Relaxed point defects in CsCdBr3 (Pm-3m)

Each is one defect in a periodic cell, named by the atoms that it adds and removes. Nearby atoms may have rearranged, and its site needn't be the most stable one. Unless it was free, the lattice is the bulk crystal's, which may come from another functional.

One Cs vacancy (Br30Cd10Cs9, charge -1), relaxed in r2SCAN+rVV10:
49
Lattice="-5.494 0 -10.9879 5.494 -10.9879 0 -10.9879 0 5.494" pbc="T T T"
Cs -2.689 -8.239 -8.27
Br -5.445 -5.438 -8.253
Cs -8.254 -2.749 -8.262
Br -5.567 -0.072 -8.256
Br -10.937 -0.015 -8.257
Br -11.066 -8.237 -5.582
Br -5.389 -8.242 -5.615
Br -8.23 -5.44 -5.574
Br -13.727 -0.058 -5.586
Cd -10.958 -10.958 -5.48
Cd -5.512 -10.967 -5.471
Cd 0.013 -10.972 -5.525
Cd -10.962 -5.512 -5.483
Cd -5.509 -5.52 -5.471
Br -2.744 -5.444 -5.515
Br -10.997 -2.751 -5.545
Br -5.486 -2.747 -5.486
Br -8.245 -0.065 -5.493
Br -0.111 -8.248 -5.414
Br -2.758 -0.043 -5.43
Br -0.053 -5.501 -2.752
Br -11.068 -5.412 -2.762
Cs -8.231 -2.805 -2.755
Cs -13.746 -2.693 -2.757
Cs -2.804 -8.254 -2.737
Br -5.406 -5.444 -2.745
Cs -2.736 -2.744 -2.745
Br -10.922 -0.089 -2.749
Br -5.541 -0.025 -2.741
Br -2.75 0.001 -0.058
Cd -5.522 -10.977 -0.023
Br -0.008 -8.242 0.008
Cd -10.975 -5.524 -0.036
Cd -5.526 -5.531 -0.026
Cd -0.003 -5.491 -0.006
Br -10.991 -2.752 0.035
Br -5.476 -2.759 0.004
Br -0.021 -2.74 -0.046
Br -8.236 -0.032 0.028
Cd -5.494 -0.009 -0.005
Br -5.405 -8.247 0.069
Br -2.746 -5.485 0.05
Br -8.254 -5.443 0.052
Cs -8.259 -8.242 2.687
Br -5.507 -5.477 2.737
Cs -8.243 -2.752 2.731
Br -10.985 -0.013 2.739
Cs -2.731 -8.24 2.785
Br -8.251 -5.474 5.443

One Cd vacancy (Br30Cd9Cs10, charge -2), loosely relaxed in r2SCAN+rVV10:
49
Lattice="-5.494 0 -10.9879 5.494 -10.9879 0 -10.9879 0 5.494" pbc="T T T"
Cs -2.697 -8.313 -8.332
Cs -8.207 -2.685 -8.323
Cs -2.837 -2.687 -8.294
Br -5.497 -5.551 -8.211
Br -5.573 -0.02 -8.228
Cd -5.52 -0.008 -5.601
Br -10.963 -8.253 -5.506
Br -5.452 -8.236 -5.458
Br -0.038 -8.226 -5.485
Cd -10.987 -5.618 -5.501
Br -8.22 -5.47 -5.485
Cd -5.493 -5.51 -5.492
Br -2.754 -5.457 -5.489
Cd -0.003 -5.494 -5.497
Br -10.965 -2.85 -5.471
Cd -11.084 -0.049 -5.469
Br -8.36 -0.035 -5.453
Br -2.75 0 -5.496
Br -5.503 -2.775 -5.439
Br -13.706 -0.024 -5.422
Br -0.063 -10.96 -2.859
Cs -8.322 -8.329 -2.805
Cs -2.749 -8.229 -2.753
Br 0.008 -5.511 -2.778
Br -11.003 -5.48 -2.722
Br -5.496 -5.495 -2.747
Cs -8.246 -2.76 -2.743
Cs -2.677 -2.661 -2.693
Br -10.932 -0.028 -2.637
Br 2.711 -10.964 -0.077
Br -5.492 -8.213 -0.057
Br -2.635 -10.952 -0.042
Cd 0.09 -10.941 -0.029
Br -0.028 -8.139 -0.023
Br -8.242 -5.534 -0.008
Cd -5.502 -5.478 -0.002
Br -2.776 -5.521 -0.011
Br 2.746 -5.492 -0.002
Cd -0.005 -5.369 0.004
Br -10.957 -2.762 -0.011
Br -5.544 -2.753 -0.043
Br -0.036 -2.729 0.006
Cd -5.475 -10.979 0.103
Br -5.424 -10.969 2.73
Br -5.497 -5.431 2.717
Br -5.496 0 2.746
Cs -8.159 -8.299 2.797
Cs -2.789 -8.303 2.825
Cs -8.301 -2.672 2.836

One interstitial Br atom (Br31Cd10Cs10, charge +1), loosely relaxed in r2SCAN+rVV10:
51
Lattice="-5.494 0 -10.9879 5.494 -10.9879 0 -10.9879 0 5.494" pbc="T T T"
Br -5.45 -10.938 -8.259
Br -5.47 -5.485 -8.276
Br -5.566 -0.088 -8.289
Cs -8.263 -2.769 -8.19
Cs -2.817 -8.215 -8.149
Cs -2.709 -2.859 -8.113
Br -11.477 -7.936 -5.58
Cd 0.063 -10.977 -5.526
Cd -5.284 -10.817 -5.481
Br -9.441 -9.443 -5.52
Br -5.699 -8.197 -5.511
Br -0.027 -8.245 -5.548
Br -8.255 -5.56 -5.483
Br -2.77 -5.581 -5.475
Cd -5.495 -5.456 -5.511
Cd -10.94 -5.28 -5.507
Br -5.52 -2.757 -5.512
Br -13.397 -0.496 -5.462
Br -8.171 -0.039 -5.52
Br -10.951 -2.671 -5.434
Cs -2.796 -2.776 -2.896
Cs -2.749 -8.221 -2.771
Br 0.01 -5.445 -2.801
Br -5.516 -0.023 -2.791
Br -5.39 -10.902 -2.718
Br -10.984 -5.523 -2.745
Br -5.485 -5.5 -2.746
Cs -8.229 -2.745 -2.727
Cs -8.119 -8.119 -2.504
Br -0.089 -8.279 -0.164
Br -8.23 -10.976 -0.12
Br 2.753 -5.597 -0.061
Br -2.688 -5.304 -0.088
Br -11.012 -2.751 -0.054
Br -5.373 -2.727 -0.071
Br 2.641 -10.687 -0.049
Cd 0.005 -5.604 -0.043
Cd -10.98 -5.486 -0.027
Cd -5.458 -5.491 -0.014
Br -8.211 -5.437 0.003
Br 0.396 -2.877 -0.034
Cd -0.404 -0.452 -0.011
Cd -5.582 -0.05 -0.01
Cd -10.99 -0.008 0.015
Br -5.419 -8.224 0.087
Br -8.27 -0.039 0.082
Cs -2.63 -8.068 2.477
Cs -8.339 -8.216 2.572
Cs -8.178 -2.803 2.592
Br -5.425 -5.403 2.71
Br -11.119 -0.082 2.75

One interstitial Br atom (Br31Cd10Cs10, charge -1), relaxed in r2SCAN+rVV10:
51
Lattice="-5.494 0 -10.9879 5.494 -10.9879 0 -10.9879 0 5.494" pbc="T T T"
Br 0.084 -10.824 -8.394
Cs -8.296 -2.641 -8.442
Cs -2.726 -8.207 -8.274
Br -5.584 -5.647 -8.081
Cs -2.69 -2.848 -8.024
Br -11.73 -8.069 -5.656
Br -8.255 -0.309 -5.655
Br -8.28 -4.734 -5.576
Cd -5.536 -0.113 -5.563
Cd -5.593 -10.959 -5.486
Cd -10.306 -10.294 -5.509
Br -0.173 -8.368 -5.451
Br -8.194 -8.317 -5.492
Cd -6.229 -6.332 -5.483
Cd -10.911 -5.489 -5.515
Cd -0.08 -5.513 -5.473
Br -2.697 -5.409 -5.452
Br -10.961 -2.743 -5.517
Br -5.298 -2.717 -5.544
Br -4.64 -8.418 -5.396
Br -13.687 -0.84 -5.425
Br -13.716 -5.193 -5.327
Br -2.669 -0.023 -5.287
Br -5.669 -5.583 -2.872
Cs 2.58 -8.295 -2.843
Cs -2.729 -2.739 -2.751
Br -0.065 -10.957 -2.747
Br -5.584 -10.95 -2.721
Br -10.785 -5.599 -2.74
Br 0.081 -5.495 -2.723
Cs -8.249 -2.617 -2.736
Cs -2.579 -8.169 -2.638
Cs -8.298 -8.314 -2.138
Br -2.813 -5.455 -0.215
Br -2.7 -10.915 -0.129
Cd -5.529 -5.476 -0.09
Br -5.644 -2.766 -0.085
Cd 0.1 -10.952 -0.013
Br -5.507 -8.236 0.01
Br 0.163 -8.111 -0.039
Br -10.818 -2.711 0.041
Br -2.77 -0.06 -0.035
Br -8.291 -5.556 0.127
Cd 0.04 -5.372 0.097
Br -0.199 -2.766 0.077
Cd -10.941 -0.005 0.058
Cs -2.724 -8.15 2.147
Br -0.198 -10.87 2.728
Br -5.416 -5.492 2.689
Cs -8.212 -2.874 2.701
Br -5.322 -10.942 2.858

One interstitial Cs atom (Br30Cd10Cs11, charge +1), relaxed in r2SCAN+rVV10:
51
Lattice="-5.494 0 -10.9879 5.494 -10.9879 0 -10.9879 0 5.494" pbc="T T T"
Cd -5.52 -0.009 -10.926
Br -5.791 -5.921 -8.191
Cs -8.119 -2.802 -8.213
Br -0.106 -10.919 -8.144
Br -5.823 -10.475 -8.136
Cs -2.822 -8.233 -8.077
Cs -2.696 -2.844 -8.115
Cs -8.287 -8.261 -6.556
Br -10.983 -2.763 -5.884
Br -5.433 -2.82 -5.751
Cd -11.008 -5.455 -5.487
Br -2.749 -5.542 -5.487
Cd -10.997 -0.031 -5.454
Br -8.281 -0.005 -5.501
Br 0.037 -8.261 -5.364
Cd -5.482 -5.5 -5.353
Cd 0.017 -5.48 -5.436
Br -13.734 -5.4 -5.407
Cd -5.498 -0.068 -5.433
Br -11.37 -8.231 -5.185
Br -8.268 -5.25 -5.148
Br -13.777 -0.255 -5.089
Br -5.411 -8.185 -4.837
Cs -2.519 -8.288 -2.852
Cs -2.634 -2.681 -2.847
Br -11.001 -0.314 -2.754
Br 0.055 -5.466 -2.698
Br -11.026 -5.411 -2.667
Cs -8.327 -2.748 -2.685
Br -5.461 -0.315 -2.744
Br -5.475 -4.986 -2.639
Cs -8.487 -8.226 -2.531
Br -5.601 -8.211 -0.522
Br 0.349 -8.32 -0.308
Br -2.714 -5.141 -0.255
Br -8.208 -0.196 -0.28
Cd -5.482 -10.951 -0.012
Cd -5.483 -5.407 0.033
Br -2.732 -0.219 -0.029
Br -8.204 -10.973 0.084
Br -8.208 -5.471 0.139
Cd 0.023 -5.501 0.069
Br 0.059 -2.751 0.136
Cd -5.456 -0.059 0.065
Br -10.967 -2.713 0.167
Br -5.573 -2.704 0.628
Cs -2.688 -8.185 1.123
Cs -8.116 -8.253 2.671
Br -5.155 -5.961 2.748
Br -5.172 -10.631 2.772
Cs -8.398 -2.688 2.868

One interstitial Cd atom (Br30Cd11Cs10, charge +2), loosely relaxed in r2SCAN+rVV10:
51
Lattice="-5.494 0 -10.9879 5.494 -10.9879 0 -10.9879 0 5.494" pbc="T T T"
Br -2.755 -5.677 -10.921
Br -5.635 -5.618 -8.251
Cs -8.246 -2.69 -8.333
Br 0.156 -10.875 -8.235
Cs -2.742 -8.241 -8.241
Cs -2.731 -2.807 -8.159
Br -2.733 -10.818 -5.567
Br -2.738 -5.592 -5.552
Br -5.736 -2.71 -5.607
Cd 0.028 -10.955 -5.486
Br -8.218 -10.899 -5.522
Br -10.897 -8.275 -5.485
Cd -8.233 -8.239 -5.499
Br -5.57 -8.204 -5.483
Br -8.252 -5.579 -5.486
Cd -11.097 -5.431 -5.5
Cd -5.38 -5.337 -5.497
Br -10.997 -2.747 -5.515
Cd -10.869 -0.064 -5.494
Br -0.008 -8.21 -5.281
Br -2.734 -0.094 -5.329
Br -5.651 -10.91 -2.788
Cs -2.757 -8.231 -2.772
Br -5.624 -5.519 -2.779
Br -5.502 -0.146 -2.761
Br -10.862 -5.604 -2.749
Br 0.017 -5.353 -2.737
Cs -8.259 -2.746 -2.707
Cs -2.742 -2.747 -2.748
Cs -8.291 -8.235 -2.109
Br 0.01 -8.272 -0.228
Br -2.753 -5.402 -0.171
Br -8.275 -0.075 -0.166
Br -11.03 -2.758 -0.072
Br -5.485 -8.242 -0.01
Cd -10.951 -5.47 0.016
Cd -5.481 -5.469 -0.002
Cd -0.019 -5.527 -0.011
Cd -0.101 -0.153 -0.001
Cd -10.991 -0.024 -0.002
Cd -5.519 -0.022 -0.019
Br 2.75 -10.886 0.052
Br 0.247 -2.783 0.102
Br -5.447 -2.734 0.077
Br -8.197 -5.424 0.162
Cs -2.699 -8.247 2.099
Br -0.109 -10.859 2.745
Cs -8.22 -2.747 2.697
Br -5.362 -10.947 2.775
Cs -8.225 -8.252 2.763
Br -5.333 -5.598 2.776

Br in place of one Cs atom (Br31Cd10Cs9, charge -2), relaxed in r2SCAN+rVV10:
50
Lattice="-5.494 0 -10.9879 5.494 -10.9879 0 -10.9879 0 5.494" pbc="T T T"
Cd -5.474 0.001 -10.929
Cs -2.782 -8.307 -8.243
Br -5.41 -5.455 -8.228
Cs -2.81 -2.799 -8.18
Br -5.559 -0.136 -8.222
Cs -8.288 -2.732 -8.141
Br -5.415 -8.191 -5.688
Br -8.308 -5.425 -5.662
Br -11.167 -8.28 -5.635
Br -13.718 -0.084 -5.627
Cd -5.5 -10.952 -5.455
Cd -0.052 -5.589 -5.49
Br -2.762 -5.532 -5.474
Br -8.368 -0.047 -5.499
Br -0.184 -8.318 -5.385
Cd -11.002 -5.545 -5.447
Cd -5.575 -5.469 -5.396
Br -11.119 -2.788 -5.449
Br -5.529 -2.835 -5.393
Br -2.816 -0.146 -5.327
Br -8.029 -8.023 -3.048
Cs -8.265 -2.791 -2.826
Cs -2.887 -8.423 -2.706
Cs 2.578 -8.341 -2.662
Br -5.296 -5.588 -2.657
Br -0.218 -5.609 -2.675
Br -11.149 -5.504 -2.741
Cs -2.872 -2.812 -2.668
Br -11.064 -0.144 -2.69
Br -5.591 -0.016 -2.665
Cd -9.39 -9.395 -1.533
Br 2.689 -5.548 -0.091
Cd -5.556 -0.069 -0.051
Cd -5.599 -5.595 0.018
Br -5.673 -2.847 -0.048
Br -0.004 -2.782 0.033
Cd -11.09 -0.033 0.018
Br -0.062 -8.272 0.136
Cd -0.066 -5.534 0.052
Br -11.025 -2.827 0.073
Br -2.77 -0.12 0.087
Br -8.366 -0.015 0.105
Br -8.353 -5.585 0.178
Br -2.808 -5.484 0.214
Br -5.539 -8.296 0.313
Br -5.56 -0.132 2.674
Br -5.584 -5.405 2.772
Cs -8.317 -2.8 2.756
Br -11.114 -0.165 2.813
Cs -2.763 -8.256 2.855

Br in place of one Cs atom (Br31Cd10Cs9, charge -4), relaxed in r2SCAN+rVV10:
50
Lattice="-5.494 0 -10.9879 5.494 -10.9879 0 -10.9879 0 5.494" pbc="T T T"
Cs -2.603 -8.23 -8.276
Cs -8.276 -2.746 -8.278
Br -5.633 -0.139 -8.268
Br -5.438 -10.982 -8.249
Br -5.435 -5.463 -8.247
Br -11.156 -8.229 -5.673
Br -5.291 -8.236 -5.663
Cd 0.034 -10.95 -5.56
Br -8.222 -5.364 -5.643
Br -10.999 -2.747 -5.561
Br -13.717 -0.118 -5.639
Cd -10.925 -10.923 -5.47
Cd -10.931 -5.531 -5.459
Br -2.747 -5.411 -5.514
Br -5.486 -2.749 -5.504
Br -8.232 -0.086 -5.509
Cd -5.518 -10.944 -5.443
Cd -5.522 -5.539 -5.44
Br -2.757 -0.128 -5.367
Br -0.192 -8.25 -5.347
Br -8.209 -8.234 -2.753
Br -0.058 -5.498 -2.752
Br -11.143 -5.32 -2.766
Cs -8.216 -2.891 -2.757
Cs -13.746 -2.608 -2.753
Br -5.555 -0.038 -2.755
Cs -2.889 -8.244 -2.723
Br -5.338 -5.353 -2.735
Cs -2.706 -2.743 -2.727
Br -10.809 -0.175 -2.74
Cd -10.954 -5.543 -0.061
Br -2.74 -0.013 -0.064
Cd -5.542 -10.954 -0.049
Br 0.003 -8.239 -0.015
Cd -5.55 -5.568 -0.041
Cd 0.003 -5.484 -0.002
Br -5.478 -2.762 0.021
Br -10.964 -2.748 0.05
Br -0.022 -2.734 -0.042
Cd -5.49 -0.011 -0.01
Br -2.748 -5.474 0.052
Br -8.25 -5.379 0.136
Br -8.236 -0.029 0.052
Br -5.317 -8.258 0.182
Cs -8.267 -8.248 2.594
Br -5.495 -5.445 2.743
Cs -8.237 -2.747 2.74
Br -10.986 -0.044 2.74
Cs -2.715 -8.234 2.895
Br -8.239 -5.453 5.431

Br in place of one Cs atom (Br31Cd10Cs9, charge -1, atomic moments summing to 0.8 μB), loosely relaxed in r2SCAN+rVV10:
50
Lattice="-5.494 0 -10.9879 5.494 -10.9879 0 -10.9879 0 5.494" pbc="T T T"
Br -2.769 -5.583 -10.914
Cs -2.871 -8.338 -8.267
Br -5.508 -5.541 -8.271
Cs -2.983 -2.788 -8.169
Br -5.647 -0.017 -8.242
Cs -8.267 -2.753 -8.109
Br -11.05 -8.326 -5.929
Br -13.73 -0.126 -5.655
Br -5.403 -8.185 -5.648
Br -8.286 -5.512 -5.585
Br -2.693 -5.499 -5.601
Br -5.503 -2.845 -5.451
Cd -11.036 -0.04 -5.487
Cd -11.003 -5.541 -5.42
Cd -5.543 -5.485 -5.434
Br -8.425 -0.082 -5.381
Br -2.827 -0.199 -5.282
Br -0.18 -8.251 -5.177
Br -11.113 -2.819 -4.964
Br -7.912 -8.227 -2.939
Br -10.755 -6.196 -2.777
Cs -8.052 -2.866 -2.826
Br -5.941 -10.444 -2.69
Cs -2.803 -8.279 -2.715
Br -5.375 -5.634 -2.655
Br -0.154 -5.326 -2.724
Br -5.547 -0.069 -2.703
Cs 2.528 -8.311 -2.611
Cs -2.958 -2.828 -2.609
Cd -9.554 -9.441 -1.349
Br -10.955 -2.771 -0.54
Cd -11 -5.472 -0.103
Cd -5.56 -0.055 -0.082
Br -8.414 -0.001 -0.145
Cd 5.471 -10.967 -0.024
Br -0.109 -8.246 0.001
Cd -0.063 -5.493 -0.006
Br -5.648 -2.839 0.017
Cd -5.6 -10.977 0.058
Cd -5.58 -5.585 0.061
Br -2.82 -5.501 0.144
Br -2.788 -0.076 0.103
Br -8.321 -5.582 0.226
Br -0.053 -2.747 0.179
Br -5.573 -8.259 0.549
Br -11.09 -0.502 2.737
Br -5.623 -0.118 2.65
Cs -2.658 -8.229 2.796
Cs -8.296 -2.828 2.763
Br -5.544 -5.22 2.86

Br in place of one Cd atom (Br31Cd9Cs10, charge +1), loosely relaxed in r2SCAN+rVV10:
50
Lattice="-5.494 0 -10.9879 5.494 -10.9879 0 -10.9879 0 5.494" pbc="T T T"
Br -5.479 -5.337 -8.352
Br -10.822 -0.007 -8.31
Br 0.208 -10.88 -8.099
Cs -2.655 -7.941 -8.061
Cs -8.293 -3.051 -7.988
Br -11.461 -8.401 -5.683
Br -13.57 -0.002 -5.662
Br -5.358 -8.2 -5.644
Br -2.753 -5.341 -5.588
Cd 0.011 -10.971 -5.527
Br -8.299 -5.868 -5.539
Cd -11.024 -5.467 -5.488
Cd -5.533 -5.512 -5.523
Br -13.777 -5.202 -5.461
Br -5.664 -2.804 -5.496
Cd -5.479 -10.972 -5.351
Br -2.768 -10.969 -5.437
Br -10.856 -2.77 -5.416
Br -0.089 -8.168 -5.28
Br -2.702 -0.004 -5.326
Cs -2.853 -2.865 -3.001
Cs -2.802 -8.178 -2.775
Br -10.87 -5.715 -2.807
Br -5.508 -5.538 -2.763
Cs -8.218 -2.823 -2.776
Cs -13.761 -2.554 -2.786
Br -5.23 -0.08 -2.769
Br -5.549 -10.898 -2.663
Cs -8.197 -8.341 -2.734
Br 0.024 -5.225 -2.696
Br -2.721 -10.975 -0.277
Br -0.917 -0.02 -0.297
Br -10.928 -2.796 -0.207
Br 0.274 -8.358 -0.085
Br -0.78 -2.525 -0.111
Cd -5.612 -0.105 -0.134
Br -5.448 -8.248 0.046
Cd 0.021 -5.688 -0.044
Br -2.701 -5.587 -0.011
Cd -10.992 -5.482 -0.006
Br -8.215 -5.455 -0.031
Cd -5.487 -5.545 -0.021
Br -5.256 -2.785 0.04
Cd -11.005 -0.042 0.063
Br -2.987 -0.014 1.202
Cs -8.289 -8.113 2.556
Br -10.45 -0.15 2.639
Cs -2.647 -8.287 2.655
Cs -8.046 -2.793 2.686
Br -5.501 -5.601 2.776

Br in place of one Cd atom (Br31Cd9Cs10, charge +3), relaxed in r2SCAN+rVV10:
50
Lattice="-5.494 0 -10.9879 5.494 -10.9879 0 -10.9879 0 5.494" pbc="T T T"
Br -0.157 -10.928 -8.353
Br -5.514 -5.402 -8.293
Cs -2.824 -8.114 -8.105
Cs -2.72 -2.906 -8.061
Cs -8.385 -2.841 -8.059
Br -2.694 -10.959 -5.61
Br -5.749 -8.248 -5.574
Br -5.578 -2.748 -5.599
Cd -5.434 -10.905 -5.539
Br -10.367 -8.409 -5.526
Br 0.037 -8.271 -5.546
Br -8.337 -5.593 -5.495
Cd -5.505 -5.491 -5.495
Cd -0.007 -5.499 -5.501
Cd -11.037 -5.376 -5.495
Br -2.773 -0.029 -5.512
Br -2.758 -5.6 -5.428
Br -11.136 -2.635 -5.408
Br -13.884 -0.617 -5.399
Cd -5.492 -0.004 -5.368
Cs -2.858 -2.828 -2.895
Br -5.458 -10.885 -2.822
Cs -2.724 -8.249 -2.752
Br -11.012 -5.59 -2.78
Cs -8.288 -2.76 -2.766
Br -5.507 -5.504 -2.75
Br 0.016 -5.42 -2.713
Br -5.525 -0.132 -2.683
Cs -8.137 -8.19 -2.6
Br 2.91 -10.298 -0.093
Br 0.215 -8.417 -0.091
Br -8.243 -5.38 -0.07
Cd -11.044 -0.015 -0.14
Br 5.477 -10.975 -0.003
Cd 0.03 -5.657 -0.013
Cd -5.498 -5.516 -0.008
Br -2.671 -5.469 -0.02
Br 2.741 -5.502 -0.001
Br -0.603 -2.572 0.029
Cd -5.634 -0.134 0.028
Br -5.455 -8.272 0.097
Br -5.213 -2.759 0.072
Br -11.03 -2.728 0.064
Br -8.335 -0.029 0.114
Cs -8.279 -8.091 2.529
Cs -2.613 -8.172 2.557
Cs -8.169 -2.878 2.642
Br -5.49 -0.006 2.737
Br -5.495 -5.601 2.776
Br -10.856 -0.047 2.856

Br in place of one Cd atom (Br31Cd9Cs10, charge -1), relaxed in r2SCAN+rVV10:
50
Lattice="-5.494 0 -10.9879 5.494 -10.9879 0 -10.9879 0 5.494" pbc="T T T"
Br -2.775 -5.601 -10.94
Br -10.883 -0.069 -8.252
Br -5.549 -5.499 -8.23
Br -0.076 -10.926 -8.104
Cs -2.658 -8.196 -8.144
Cs -8.25 -2.778 -8.019
Br -10.962 -8.247 -5.59
Br -8.208 -10.966 -5.473
Cd -0.053 -10.979 -5.515
Br -5.38 -8.254 -5.528
Cd -10.988 -5.639 -5.504
Cd -5.484 -5.533 -5.496
Br -2.736 -5.435 -5.519
Cd -11.101 -0.063 -5.457
Br -0.027 -8.174 -5.378
Br -8.212 -5.538 -5.443
Br -11.054 -2.879 -5.395
Br -5.499 -2.784 -5.449
Br -8.376 -0.095 -5.356
Cs -2.729 -2.714 -2.99
Br 0.016 -10.955 -2.824
Cs -8.336 -8.328 -2.828
Cs -2.75 -8.232 -2.788
Br -5.439 -5.558 -2.752
Br 0.106 -5.385 -2.763
Cs -8.232 -2.817 -2.773
Br -10.972 -5.556 -2.724
Br -5.518 -10.904 -2.648
Cs -13.681 -2.636 -2.635
Br -5.298 -2.704 -0.15
Br 2.493 -10.318 -0.104
Br -8.166 -5.469 -0.077
Br -2.662 -5.189 -0.079
Br -10.958 -2.766 -0.08
Br -8.224 -0.153 -0.146
Br -8.246 -10.879 0.007
Br -5.236 -8.155 0.036
Br -0.293 -8.24 -0.007
Cd -0.003 -5.589 -0.002
Cd -10.952 -5.474 -0.003
Cd -5.423 -5.463 -0.016
Br -1.332 -1.228 -0.02
Cd -5.595 -0.036 0.007
Cd -5.517 -10.948 0.064
Br 0.53 -2.901 0.054
Br -5.37 -10.973 2.647
Cs -8.079 -8.104 2.578
Br -5.468 -5.318 2.706
Cs -8.169 -2.645 2.665
Cs -2.754 -8.321 2.879

Br in place of one Cd atom (Br31Cd9Cs10, charge -3), loosely relaxed in r2SCAN+rVV10:
50
Lattice="-5.494 0 -10.9879 5.494 -10.9879 0 -10.9879 0 5.494" pbc="T T T"
Cs -2.656 -8.314 -8.378
Cs -8.153 -2.66 -8.399
Cs -2.9 -2.676 -8.337
Br -5.482 -5.613 -8.194
Br -0.113 -10.986 -7.952
Cd -5.402 -10.946 -5.504
Br -0.043 -8.189 -5.509
Br -10.934 -7.927 -5.482
Cd -5.475 -5.475 -5.491
Cd -0.002 -5.496 -5.498
Cd -10.982 -5.398 -5.502
Br -8.175 -5.431 -5.484
Br -2.748 -5.431 -5.477
Br -10.9 -2.781 -5.473
Br -8.298 -0.039 -5.482
Br -2.745 -0.001 -5.492
Cd 0.024 -10.977 -5.426
Br -5.394 -8.183 -5.423
Br -5.463 -2.778 -5.42
Br -13.409 -0.026 -5.366
Br -0.171 -10.93 -2.82
Cs -8.363 -8.329 -2.83
Cs -2.754 -8.187 -2.76
Br 0.025 -5.584 -2.8
Br -5.495 -5.498 -2.749
Br -11.015 -5.413 -2.701
Cs -8.239 -2.803 -2.74
Cs -2.631 -2.664 -2.672
Br -10.826 -0.053 -2.673
Br 2.423 -10.961 -0.144
Br -5.529 -8.213 -0.07
Br -5.594 -2.807 -0.085
Cd -11.009 -0.013 -0.067
Br -2.691 -10.954 -0.016
Br -0.093 -8.211 -0.018
Br -8.243 -5.557 -0.024
Br -2.817 -5.562 -0.015
Cd -0.009 -5.594 0.001
Cd -5.516 -5.516 -0.007
Br 2.746 -5.495 -0.001
Br -0.06 -3.065 -0.027
Br -10.95 -2.801 0.006
Cd -5.585 -0.045 0.007
Br 0.001 -0.002 0
Br -10.876 -0.009 2.453
Br -5.511 -5.365 2.695
Br -5.493 -0.003 2.745
Cs -8.092 -8.312 2.835
Cs -2.834 -8.329 2.897
Cs -8.334 -2.677 2.878

Br in place of one Cd atom (Br31Cd9Cs10, charge +2, atomic moments summing to 0.8 μB), loosely relaxed in r2SCAN+rVV10:
50
Lattice="-5.494 0 -10.9879 5.494 -10.9879 0 -10.9879 0 5.494" pbc="T T T"
Br -5.487 -5.442 -8.306
Cs -2.744 -2.814 -8.177
Br 0.429 -10.869 -8.116
Cs -2.672 -7.974 -8.121
Cs -8.304 -3.064 -8.01
Br -7.624 -10.985 -6.699
Br -8.182 -0.01 -5.724
Br -10.928 -8.414 -5.631
Br -5.406 -8.234 -5.585
Br -8.271 -5.701 -5.483
Cd -5.511 -5.522 -5.494
Cd -0.011 -5.525 -5.481
Br -13.779 -5.372 -5.483
Cd -11.024 -5.45 -5.473
Br -2.744 -5.406 -5.499
Br -5.582 -2.811 -5.541
Cd -5.474 -0.013 -5.506
Br -2.746 -0.028 -5.508
Br -10.959 -2.712 -5.356
Br -0.083 -8.223 -5.282
Cd -5.271 -10.976 -5.227
Cs -2.763 -2.853 -2.868
Br -10.944 -5.648 -2.791
Cs -8.187 -2.909 -2.786
Br -5.22 -0.178 -2.813
Br -5.721 -10.806 -2.691
Cs -8.197 -8.115 -2.667
Cs -2.797 -8.104 -2.726
Br -5.478 -5.482 -2.75
Br -0.06 -5.334 -2.691
Cd -5.706 -0.107 -0.268
Br -10.878 -2.809 -0.229
Br 0.061 -8.338 -0.148
Br -5.445 -8.214 0.025
Cd -0.014 -5.663 -0.015
Br -8.258 -5.59 -0.016
Cd -5.502 -5.533 -0.014
Br -2.731 -5.314 -0.001
Cd -11.01 -0.067 -0.005
Br -0.101 -0.007 0.027
Br -2.8 -10.883 0.11
Br -5.583 -2.8 0.116
Br -0.323 -2.505 0.168
Br -3.351 -0.042 1.23
Cs -2.776 -7.964 2.553
Cs -8.354 -2.971 2.582
Br -11.255 -0.124 2.598
Cs -8.222 -8.205 2.661
Br -5.478 -0.001 2.736
Br -5.569 -5.551 2.812

Cs in place of one Br atom (Br29Cd10Cs11, charge +2), relaxed in r2SCAN+rVV10:
50
Lattice="-5.494 0 -10.9879 5.494 -10.9879 0 -10.9879 0 5.494" pbc="T T T"
Br 0.515 -10.984 -8.355
Cs -2.732 -7.975 -8.282
Br -5.489 -5.491 -8.242
Cs -8.252 -3.009 -8.216
Cs -2.733 -2.969 -8.028
Br -2.442 -10.961 -6.263
Br -5.678 -8.353 -5.542
Br -10.844 -8.337 -5.493
Br 0.011 -8.249 -5.505
Cd -5.503 -5.55 -5.489
Cd -10.983 -5.495 -5.498
Br -8.254 -5.502 -5.464
Cd -0.007 -5.514 -5.493
Br -5.478 -2.759 -5.493
Br -11.112 -2.644 -5.499
Cs -13.729 -0.005 -5.498
Cd -10.357 -0.01 -5.492
Cd -5.326 -0.027 -5.511
Br -2.771 -5.616 -5.437
Br -5.658 -10.967 -2.886
Br -10.966 -5.468 -2.77
Br -5.476 -5.52 -2.757
Cs -2.792 -2.806 -2.779
Br -0.005 -10.984 -2.745
Cs -2.701 -8.176 -2.713
Cs 2.702 -8.159 -2.745
Br -0.015 -5.472 -2.742
Cs -8.194 -2.836 -2.748
Cs -8.207 -8.048 -2.547
Br -8.343 -0.067 -0.232
Br -2.719 -5.375 -0.065
Cd -0.172 -10.961 0.031
Cd 4.885 -10.975 0.013
Br -5.436 -8.234 0.007
Br -0.01 -8.225 -0.004
Br -8.239 -5.495 -0.001
Cd -5.483 -5.477 -0.007
Cd 0.016 -5.438 -0.01
Br -11.049 -2.755 -0.003
Br -5.5 -2.741 -0.003
Br 0.192 -2.64 0.036
Cd -10.987 -0.001 0.007
Br -8.139 -10.921 0.224
Br -3.041 -0.021 0.734
Cs -2.755 -8.015 2.531
Cs -8.269 -2.941 2.54
Br -5.513 -5.515 2.762
Br -10.814 -0.015 2.892
Br -5.993 -0.006 2.852
Br -8.217 -5.478 5.457
